Relaxed crystal structures

TaSbO5 (C2/c), relaxed in r2SCAN:
{"group": "C2/c", "cell": {"a": 8.423, "b": 6.19, "c": 7.207, "beta": 115}, "sites": [["Ta", "4e", 0, 0.4673, 0.25], ["Sb", "4a", 0, 0, 0], ["O", "4e", 0, 0.1252, 0.25], ["O", "8f", 0.0129, 0.313, 0.9568], ["O", "8f", 0.2483, 0.4683, 0.3666]]}
